Relaxed structures from a DFT study of an adlayer of EtCp on Ni-terminated δ-Ni2Si(100) (axes b < a < c)

They can include metastable forms and reference structures, such as a clean host or a free molecule. Learned potentials proposed many of the starting structures, and made any amorphous part.

A slab (C35H45Ni48Si24), relaxed in rev-vdW-DF2 with the first 32 atoms held:
152
Lattice="10.2355 0 0 -0.551 10.2207 0 0 0 27.5" pbc="T T F"
Ni 0.311 1.679 6
Ni 7.85 4.234 6
Ni 5.154 6.789 6
Ni 2.457 9.344 6
Ni 4.737 0.949 6.646
Ni 2.041 3.504 6.646
Ni 9.58 6.059 6.646
Ni 6.883 8.614 6.646
Si 9.008 0.055 6.872
Si 6.311 2.61 6.872
Si 3.615 5.165 6.872
Si 0.918 7.72 6.872
Si 2.542 1.332 7.232
Si -0.155 3.887 7.232
Si 7.384 6.443 7.232
Si 4.687 8.998 7.232
Ni 8.507 2.226 7.459
Ni 5.81 4.782 7.459
Ni 3.114 7.337 7.459
Ni 0.417 9.892 7.459
Ni 6.777 0.401 8.104
Ni 4.081 2.956 8.104
Ni 1.384 5.511 8.104
Ni 8.923 8.067 8.104
Ni 0.762 2.154 8.508
Ni 8.3 4.709 8.508
Ni 5.604 7.264 8.508
Ni 2.907 9.819 8.508
Ni 9.268 0.329 9.154
Ni 6.571 2.884 9.154
Ni 3.874 5.439 9.154
Ni 1.178 7.994 9.154
Si 4.993 1.215 9.278
Si 2.295 3.771 9.282
Si 9.821 6.331 9.342
Si 7.144 8.868 9.354
Si 0.669 10.164 9.726
Si 8.745 2.468 9.788
Si 6.061 5.051 9.765
Si 3.342 7.592 9.778
Ni 2.791 1.59 9.899
Ni 0.085 4.137 9.894
Ni 4.931 9.249 9.901
Ni 7.635 6.699 9.999
Ni 7.209 0.807 10.575
Ni 4.508 3.417 10.552
Ni 1.783 5.936 10.57
Ni 9.4 8.567 10.591
Ni 7.913 4.298 11.021
Ni 5.219 6.877 11.012
Ni 0.355 1.651 11.078
Ni 2.416 9.405 11.074
Ni 4.725 0.924 11.495
Ni 2.02 3.473 11.498
Ni 9.582 6.056 11.605
Ni 6.899 8.589 11.622
Si 6.272 2.573 11.944
Si 8.989 0.005 12.036
Si 3.56 5.102 11.989
Si 0.887 7.709 11.989
Si 2.557 1.35 12.219
Ni 8.495 2.215 12.248
Si -0.162 3.89 12.206
Ni 5.791 4.791 12.214
Ni 3.111 7.321 12.192
Si 4.684 9.011 12.223
Si 7.432 6.468 12.449
Ni 0.426 9.942 12.587
Ni 4.086 2.93 12.949
Ni 6.698 0.465 13.021
Ni 1.425 5.419 13.023
Ni 8.988 8.112 13.013
H 5.726 4.893 13.911
C 6.629 5.62 14.106
H 1.116 7.582 14.342
H 8.175 4.005 14.425
C 0.345 8.352 14.424
H 8.679 0.998 14.452
H 5.771 2.47 14.492
H 4.116 0.388 14.643
H 2.089 3.564 14.55
H 6.658 9.019 14.633
H 1.746 10.084 14.648
H 3.71 5.713 14.724
C 0.715 9.742 14.662
C 1.763 4.569 14.832
C 7.692 0.958 14.911
C 4.739 2.536 14.857
C 7.622 4.835 14.863
H 5.348 7.345 14.855
C 6.312 10.006 14.952
C 2.684 5.658 15.072
C 6.118 6.611 15.092
C 9.344 8.103 15.117
C 4.078 1.297 15.234
H 8.964 7.108 15.34
C 0.319 0.053 15.6
H 9.857 2.065 15.609
C 0.659 4.78 15.736
H -0.204 4.13 15.81
H 1.323 1.897 15.92
H 2.839 8.481 15.903
C 9.058 9.279 15.873
C 4.513 3.435 15.967
C 7.413 1.716 16.096
H 4.972 4.415 16.078
C 7.665 5.3 16.142
C 2.155 6.472 16.103
C 0.352 1.44 16.15
C 5.525 10.121 16.166
C 6.742 6.407 16.3
C 3.416 1.501 16.447
H 7.88 2.658 16.375
C 0.91 5.914 16.503
H 4.816 9.375 16.515
H 8.224 9.386 16.565
C 2.818 7.686 16.673
C 6.519 1.013 16.91
C 3.681 2.821 16.906
H 8.301 4.92 16.941
H 3.879 7.442 16.863
H 2.836 0.754 16.987
H 0.25 6.33 17.261
H 6.412 8.231 17.353
C 6.566 7.167 17.587
C 0.072 1.523 17.651
H 1.153 8.589 17.754
H 9.346 1.057 17.903
C 2.176 8.23 17.947
H 0.038 2.572 17.988
H 2.12 3.751 18.011
H 3.968 5.412 17.979
H 5.638 6.836 18.088
H 8.671 7.378 18.132
H 0.857 1.008 18.229
C 3.159 3.412 18.181
C 6.151 1.35 18.324
H 2.759 9.074 18.349
H 5.059 1.433 18.42
H 6.564 2.342 18.573
C 7.725 7.034 18.577
C 3.974 4.59 18.708
H 2.125 7.455 18.728
H 3.09 2.62 18.95
H 5.023 4.306 18.889
H 7.862 5.995 18.912
H 5.628 9.55 19.156
H 7.739 0.173 19.28
C 6.648 0.308 19.338
H 7.535 7.646 19.471
H 3.554 4.973 19.65
H 6.396 0.614 20.364

A slab (C35H45Ni48Si24), relaxed in rev-vdW-DF2 with the first 32 atoms held:
152
Lattice="10.2355 0 0 -0.551 10.2207 0 0 0 27.5" pbc="T T F"
Ni 0.311 1.679 6
Ni 7.85 4.234 6
Ni 5.154 6.789 6
Ni 2.457 9.344 6
Ni 4.737 0.949 6.646
Ni 2.041 3.504 6.646
Ni 9.58 6.059 6.646
Ni 6.883 8.614 6.646
Si 9.008 0.055 6.872
Si 6.311 2.61 6.872
Si 3.615 5.165 6.872
Si 0.918 7.72 6.872
Si 2.542 1.332 7.232
Si -0.155 3.887 7.232
Si 7.384 6.443 7.232
Si 4.687 8.998 7.232
Ni 8.507 2.226 7.459
Ni 5.81 4.782 7.459
Ni 3.114 7.337 7.459
Ni 0.417 9.892 7.459
Ni 6.777 0.401 8.104
Ni 4.081 2.956 8.104
Ni 1.384 5.511 8.104
Ni 8.923 8.067 8.104
Ni 0.762 2.154 8.508
Ni 8.3 4.709 8.508
Ni 5.604 7.264 8.508
Ni 2.907 9.819 8.508
Ni 9.268 0.329 9.154
Ni 6.571 2.884 9.154
Ni 3.874 5.439 9.154
Ni 1.178 7.994 9.154
Si 4.989 1.218 9.286
Si 2.294 3.772 9.302
Si 9.823 6.325 9.34
Si 7.136 8.863 9.3
Si 8.763 2.491 9.716
Si 6.064 5.033 9.78
Si 3.351 7.594 9.775
Si 0.656 10.175 9.766
Ni 2.79 1.596 9.917
Ni 0.085 4.14 9.92
Ni 4.941 9.264 9.903
Ni 7.623 6.68 9.988
Ni 9.368 8.536 10.544
Ni 7.239 0.886 10.562
Ni 4.511 3.413 10.566
Ni 1.784 5.926 10.567
Ni 5.223 6.876 11.006
Ni 2.457 9.415 11.037
Ni 0.261 1.714 11.1
Ni 7.928 4.174 11.066
Ni 4.74 0.94 11.512
Ni 2.008 3.48 11.528
Ni 9.542 6.043 11.605
Ni 6.9 8.635 11.553
Si 0.889 7.687 11.906
Si 8.99 0.061 11.963
Si 6.302 2.575 12.011
Si 3.566 5.098 11.997
Si 2.556 1.354 12.241
Ni 5.807 4.797 12.221
Ni 3.102 7.316 12.184
Si 4.672 8.993 12.223
Si -0.181 3.888 12.25
Si 7.402 6.549 12.399
Ni 0.415 9.916 12.449
Ni 8.467 2.204 12.69
Ni 6.717 0.397 12.932
Ni 4.09 2.929 12.968
Ni 1.411 5.472 13.045
Ni 8.999 8.161 12.964
H 5.835 4.933 13.923
C 6.609 5.804 14.066
H 1.561 9.068 14.191
H 9.332 1.42 14.434
C 0.514 9.325 14.426
H 5.712 2.335 14.517
H 2.106 3.553 14.54
H 8.392 4.49 14.512
H 7.355 9.432 14.482
C 8.264 1.435 14.724
H 3.498 5.842 14.688
H -0.172 7.156 14.66
H 5.089 7.393 14.672
C 7.491 0.183 14.78
C 1.681 4.512 14.847
H 3.898 0.387 14.929
C 4.695 2.51 14.889
C 7.696 5.234 14.891
C -0.352 8.216 14.878
C 2.465 5.715 15.005
C 5.941 6.781 14.969
H 1.34 1.14 15.343
C 0.862 0.164 15.394
C 3.946 1.362 15.411
C 6.674 0.254 15.938
C 7.883 2.172 15.894
C 4.536 3.551 15.877
H 5.039 4.517 15.873
C 0.641 4.577 15.853
H -0.107 3.803 16.007
C 7.637 5.784 16.133
C 1.913 6.467 16.08
H 3.388 8.002 16.12
C 9.295 8.621 16.082
H 8.285 3.133 16.194
C 6.542 6.736 16.201
H 5.436 9.699 16.264
H 1.75 8.566 16.434
C -0.521 9.94 16.414
C 3.341 1.739 16.595
C 0.799 5.737 16.592
C 2.452 7.741 16.644
C 6.965 1.437 16.652
H 8.664 7.995 16.704
C 3.708 3.094 16.899
H 8.305 5.551 16.96
H 2.693 1.113 17.207
H 5.16 7.902 17.332
H 0.171 6.068 17.419
C 6.179 7.506 17.44
H 6.83 8.395 17.528
H -0.034 1.494 17.602
C 9.943 0.427 17.695
H 8.859 0.382 17.881
H 3.13 4.893 17.86
C 6.486 1.733 18.041
H 5.385 1.758 18.045
H 6.76 3.883 18.015
C 3.364 3.854 18.144
C 2.675 7.707 18.163
H 1.293 3.227 18.369
H 3.396 6.931 18.454
H 3.055 8.678 18.517
C 7.047 3.021 18.634
H 6.76 0.875 18.687
H 8.148 2.995 18.686
H 5.623 5.819 18.715
C 6.277 6.702 18.739
H 1.733 7.504 18.693
H 4.264 3.917 18.787
H 0.976 10.085 18.78
H 7.303 6.351 18.926
C -0.116 10.038 18.902
C 2.214 3.278 18.968
H -0.389 8.978 19.03
H 2.442 2.264 19.33
H 5.979 7.324 19.596
H 6.668 3.188 19.653
H 0.17 0.35 19.828
H 2.011 3.908 19.847

A slab (C35H45Ni48Si24), relaxed in rev-vdW-DF2 with the first 32 atoms held:
152
Lattice="10.2355 0 0 -0.551 10.2207 0 0 0 27.5" pbc="T T F"
Ni 0.311 1.679 6
Ni 7.85 4.234 6
Ni 5.154 6.789 6
Ni 2.457 9.344 6
Ni 4.737 0.949 6.646
Ni 2.041 3.504 6.646
Ni 9.58 6.059 6.646
Ni 6.883 8.614 6.646
Si 9.008 0.055 6.872
Si 6.311 2.61 6.872
Si 3.615 5.165 6.872
Si 0.918 7.72 6.872
Si 2.542 1.332 7.232
Si -0.155 3.887 7.232
Si 7.384 6.443 7.232
Si 4.687 8.998 7.232
Ni 8.507 2.226 7.459
Ni 5.81 4.782 7.459
Ni 3.114 7.337 7.459
Ni 0.417 9.892 7.459
Ni 6.777 0.401 8.104
Ni 4.081 2.956 8.104
Ni 1.384 5.511 8.104
Ni 8.923 8.067 8.104
Ni 0.762 2.154 8.508
Ni 8.3 4.709 8.508
Ni 5.604 7.264 8.508
Ni 2.907 9.819 8.508
Ni 9.268 0.329 9.154
Ni 6.571 2.884 9.154
Ni 3.874 5.439 9.154
Ni 1.178 7.994 9.154
Si 4.992 1.216 9.278
Si 2.294 3.771 9.286
Si 9.822 6.329 9.341
Si 7.144 8.867 9.349
Si 0.669 10.163 9.728
Si 8.745 2.468 9.79
Si 6.058 5.05 9.767
Si 3.343 7.59 9.776
Ni 2.79 1.589 9.902
Ni 0.084 4.135 9.898
Ni 4.93 9.249 9.9
Ni 7.633 6.696 9.996
Ni 7.208 0.811 10.57
Ni 4.503 3.42 10.558
Ni 1.785 5.932 10.567
Ni 9.403 8.559 10.583
Ni 7.905 4.288 11.026
Ni 5.222 6.879 11.009
Ni 0.347 1.649 11.08
Ni 2.422 9.401 11.069
Ni 4.724 0.924 11.493
Ni 2.017 3.465 11.502
Ni 9.573 6.048 11.6
Ni 6.899 8.592 11.615
Si 6.268 2.576 11.947
Si 8.996 0.001 12.013
Si 3.55 5.095 12.015
Si 0.887 7.699 11.985
Si 2.559 1.346 12.223
Si -0.172 3.879 12.209
Ni 5.783 4.794 12.218
Ni 3.113 7.316 12.186
Si 4.683 9.01 12.221
Ni 8.487 2.205 12.272
Si 7.424 6.474 12.445
Ni 0.433 9.934 12.577
Ni 6.695 0.466 13.009
Ni 4.087 2.922 12.962
Ni 1.406 5.406 13.006
Ni 8.991 8.108 13.001
H 5.703 4.934 13.914
C 6.614 5.651 14.107
H 1.127 7.539 14.33
H 8.76 0.963 14.396
H 8.152 4.03 14.418
C 0.362 8.316 14.403
H 5.774 2.5 14.504
H 2.158 3.638 14.564
H 6.68 9.035 14.633
C 0.752 9.702 14.642
H 1.79 10.028 14.627
H 4.168 0.37 14.677
C 7.767 0.972 14.844
C 1.792 4.632 14.838
H 3.706 5.839 14.815
C 4.742 2.536 14.875
C 7.601 4.857 14.863
H 5.343 7.382 14.866
C 6.363 10.036 14.937
C 6.109 6.642 15.097
C 9.36 8.083 15.1
C 2.689 5.722 15.174
C 4.124 1.279 15.268
H 8.966 7.093 15.32
C 0.368 0.022 15.587
H 9.951 2.045 15.586
H -0.202 4.113 15.727
C 0.651 4.783 15.712
H 1.404 1.844 15.933
C 9.092 9.261 15.859
C 7.531 1.764 16.016
C 4.498 3.437 15.979
C 0.42 1.405 16.143
H 4.933 4.429 16.08
C 7.644 5.313 16.145
H 2.712 8.531 16.105
C 2.107 6.484 16.201
C 5.619 10.192 16.172
H 8.034 2.693 16.265
C 6.727 6.425 16.305
C 3.481 1.467 16.494
C 0.852 5.885 16.529
H 8.26 9.379 16.551
H 4.914 9.46 16.56
C 2.694 7.706 16.842
C 6.654 1.096 16.875
C 3.707 2.798 16.94
H 8.275 4.923 16.943
H 2.922 0.708 17.041
H 3.755 7.51 17.082
H 0.156 6.258 17.278
H 6.364 8.236 17.373
C 0.111 1.487 17.639
C 6.539 7.173 17.598
H 9.388 1.003 17.876
H 0.926 8.478 17.857
H 0.053 2.535 17.973
H 3.871 5.414 17.97
H 2.121 3.648 18.072
H 5.618 6.819 18.096
H 8.642 7.417 18.141
C 1.954 8.167 18.098
H 0.894 0.986 18.23
C 3.182 3.375 18.221
C 6.354 1.509 18.288
H 5.726 2.412 18.283
C 7.702 7.057 18.586
H 2.462 9.023 18.566
H 4.715 0.142 18.717
C 3.93 4.611 18.717
H 7.306 1.814 18.76
H 1.902 7.361 18.845
H 4.995 4.398 18.902
H 7.856 6.02 18.918
H 3.182 2.59 18.999
C 5.689 0.43 19.139
H 5.759 9.744 19.201
H 7.503 7.663 19.482
H 3.491 4.989 19.652
H 5.516 0.791 20.163

A slab (C35H45Ni48Si24), relaxed in rev-vdW-DF2 with the first 32 atoms held:
152
Lattice="10.2355 0 0 -0.551 10.2207 0 0 0 27.5" pbc="T T F"
Ni 0.311 1.679 6
Ni 7.85 4.234 6
Ni 5.154 6.789 6
Ni 2.457 9.344 6
Ni 4.737 0.949 6.646
Ni 2.041 3.504 6.646
Ni 9.58 6.059 6.646
Ni 6.883 8.614 6.646
Si 9.008 0.055 6.872
Si 6.311 2.61 6.872
Si 3.615 5.165 6.872
Si 0.918 7.72 6.872
Si 2.542 1.332 7.232
Si -0.155 3.887 7.232
Si 7.384 6.443 7.232
Si 4.687 8.998 7.232
Ni 8.507 2.226 7.459
Ni 5.81 4.782 7.459
Ni 3.114 7.337 7.459
Ni 0.417 9.892 7.459
Ni 6.777 0.401 8.104
Ni 4.081 2.956 8.104
Ni 1.384 5.511 8.104
Ni 8.923 8.067 8.104
Ni 0.762 2.154 8.508
Ni 8.3 4.709 8.508
Ni 5.604 7.264 8.508
Ni 2.907 9.819 8.508
Ni 9.268 0.329 9.154
Ni 6.571 2.884 9.154
Ni 3.874 5.439 9.154
Ni 1.178 7.994 9.154
Si 4.989 1.218 9.289
Si 2.295 3.771 9.303
Si 9.823 6.324 9.337
Si 7.136 8.863 9.3
Si 8.763 2.489 9.721
Si 6.065 5.034 9.779
Si 3.352 7.596 9.774
Si 0.659 10.175 9.763
Ni 2.791 1.596 9.921
Ni 0.086 4.139 9.918
Ni 4.941 9.265 9.904
Ni 7.623 6.681 9.987
Ni 9.372 8.537 10.542
Ni 7.239 0.885 10.567
Ni 4.513 3.412 10.566
Ni 1.785 5.929 10.563
Ni 5.224 6.88 11.004
Ni 2.46 9.418 11.038
Ni 0.272 1.71 11.095
Ni 7.93 4.176 11.065
Ni 4.745 0.941 11.517
Ni 2.012 3.482 11.53
Ni 9.546 6.046 11.6
Ni 6.901 8.638 11.554
Si 0.892 7.693 11.904
Si 8.999 0.054 11.959
Si 6.304 2.574 12.018
Si 3.57 5.102 11.989
Si 2.563 1.358 12.249
Si -0.177 3.89 12.247
Ni 5.809 4.799 12.214
Ni 3.105 7.321 12.183
Si 4.678 8.997 12.226
Si 7.407 6.553 12.394
Ni 0.425 9.92 12.463
Ni 8.476 2.196 12.666
Ni 6.723 0.399 12.949
Ni 4.099 2.934 12.971
Ni 1.411 5.479 13.033
Ni 9.004 8.163 12.962
H 5.821 4.954 13.912
C 6.615 5.809 14.055
H 1.583 9.104 14.206
H 9.358 1.309 14.38
C 0.533 9.343 14.446
H 2.149 3.605 14.532
H 8.374 4.464 14.474
H 7.274 9.406 14.539
H 5.735 2.411 14.55
H -0.132 7.165 14.635
C 8.298 1.396 14.683
H 3.516 5.914 14.675
H 5.121 7.415 14.688
C 7.469 0.186 14.82
C 1.715 4.56 14.837
H 3.994 0.382 14.919
C 4.701 2.539 14.895
C 7.689 5.205 14.872
C -0.332 8.22 14.862
C 2.491 5.768 15.007
C 5.96 6.781 14.974
C 0.861 0.16 15.432
H 1.335 1.139 15.407
C 4 1.356 15.407
C 7.988 2.198 15.829
C 0.674 4.61 15.84
C 4.484 3.567 15.886
H 4.95 4.552 15.889
C 6.709 0.339 16.014
H -0.063 3.825 15.988
H 8.448 3.144 16.087
C 7.629 5.722 16.127
C 1.933 6.505 16.087
C 9.29 8.599 16.062
C 6.552 6.694 16.207
H 3.401 8.047 16.159
H 5.473 9.814 16.409
C 9.697 9.91 16.429
H 1.759 8.595 16.485
C 7.063 1.549 16.65
C 3.379 1.697 16.595
C 0.821 5.764 16.589
C 2.466 7.769 16.676
H 8.646 7.958 16.656
C 3.678 3.066 16.906
H 8.283 5.455 16.956
H 2.756 1.039 17.199
H 0.185 6.084 17.414
H 5.184 7.859 17.356
C 6.187 7.425 17.467
H 6.864 8.287 17.614
C 9.901 0.36 17.724
H 10.118 1.438 17.656
H 8.82 0.269 17.908
H 5.985 2.898 17.898
H 3.095 4.846 17.902
C 6.651 2.028 18.011
C 3.303 3.796 18.161
C 2.689 7.694 18.194
H 1.219 3.186 18.297
H 5.05 0.606 18.406
H 7.553 2.408 18.527
H 3.408 6.908 18.463
H 5.598 5.655 18.606
H 3.071 8.653 18.578
C 6.235 6.544 18.72
H 1.746 7.478 18.717
H 4.179 3.823 18.84
H 0.956 10.057 18.791
C 5.973 0.97 18.881
C 2.119 3.212 18.929
H 7.258 6.194 18.929
C -0.133 9.971 18.916
H -0.37 8.9 19.021
H 6.632 0.104 19.053
H 2.325 2.187 19.274
H 5.89 7.104 19.602
H 1.892 3.822 19.816
H 0.139 0.254 19.854
H 5.703 1.386 19.863
